Relaxed crystal structures

InGa3Sb3As (P63mc), relaxed in r2SCAN+rVV10:
{"group": "P6_3mc", "cell": {"a": 8.577, "c": 7.111}, "sites": [["In", "2b", "1/3", "2/3", 0.018], ["Ga", "6c", 0.1717, 0.8283, 0.4887], ["As", "2b", "1/3", "2/3", 0.3885], ["Sb", "6c", 0.1629, 0.8371, 0.8614]]}

InGa3Sb3As (Pmn21), relaxed in r2SCAN+rVV10:
{"group": "Pmn2_1", "cell": {"a": 8.568, "b": 7.452, "c": 7.083}, "sites": [["In", "2a", 0, 0.8529, 0], ["Ga", "2a", 0, 0.1784, 0.5245], ["Ga", "4b", 0.2393, 0.3286, 0.9977], ["Sb", "2a", 0, 0.8448, 0.3972], ["As", "2a", 0, 0.1855, 0.873], ["Sb", "4b", 0.2409, 0.3388, 0.3722]]}

InGa2Sb2As (Cmc21), relaxed in r2SCAN+rVV10:
{"group": "Cmc2_1", "cell": {"a": 12.827, "b": 7.444, "c": 7.088}, "sites": [["Ga", "8b", 0.1602, 0.3265, 0], ["In", "4a", 0, 0.1571, 0.5251], ["Sb", "8b", 0.1725, 0.3408, 0.373], ["As", "4a", 0, 0.1764, 0.8982]]}

InGa3Sb2As2 (P21), relaxed in r2SCAN+rVV10:
{"group": "P2_1", "cell": {"a": 8.443, "b": 6.951, "c": 7.269, "beta": 89.86}, "sites": [["In", "2a", 0.1177, 0.018, 0.0764], ["As", "2a", 0.1396, 0.3948, 0.0845], ["Ga", "2a", 0.3902, 0.0164, 0.5737], ["As", "2a", 0.3758, 0.3743, 0.5809], ["Ga", "2a", 0.1428, 0.4933, 0.4084], ["Sb", "2a", 0.1244, 0.8728, 0.4354], ["Ga", "2a", 0.3686, 0.4911, 0.9009], ["Sb", "2a", 0.3882, 0.8704, 0.9073]]}

InGa3Sb4 (Pmn21), relaxed in r2SCAN+rVV10:
{"group": "Pmn2_1", "cell": {"a": 8.741, "b": 7.574, "c": 7.217}, "sites": [["In", "2a", 0, 0.8342, 0], ["Ga", "2a", 0, 0.1724, 0.4989], ["Ga", "4b", 0.251, 0.3348, -0.0017], ["Sb", "2a", 0, 0.8385, 0.3904], ["Sb", "2a", 0, 0.1831, 0.8666], ["Sb", "4b", 0.2397, 0.3401, 0.3663]]}

InGa3Sb3As (R3m), relaxed in r2SCAN+rVV10:
{"group": "R3m", "cell": {"a": 4.312, "c": 42.256}, "sites": [["In", "3a", 0, 0, 0], ["Sb", "3a", 0, 0, 0.0669], ["Ga", "3a", 0, 0, 0.7545], ["Sb", "3a", 0, 0, 0.817], ["Ga", "3a", 0, 0, 0.5046], ["Sb", "3a", 0, 0, 0.5671], ["Ga", "3a", 0, 0, 0.2546], ["As", "3a", 0, 0, 0.3125]]}

InGa3Sb3As (P3m1), relaxed in r2SCAN+rVV10:
{"group": "P3m1", "cell": {"a": 4.297, "c": 14.18}, "sites": [["In", "1b", "1/3", "2/3", 0], ["Sb", "1b", "1/3", "2/3", 0.1994], ["Ga", "1c", "2/3", "1/3", 0.2627], ["Sb", "1c", "2/3", "1/3", 0.4497], ["Ga", "1b", "1/3", "2/3", 0.513], ["Sb", "1b", "1/3", "2/3", 0.6998], ["Ga", "1c", "2/3", "1/3", 0.7634], ["As", "1c", "2/3", "1/3", 0.9368]]}
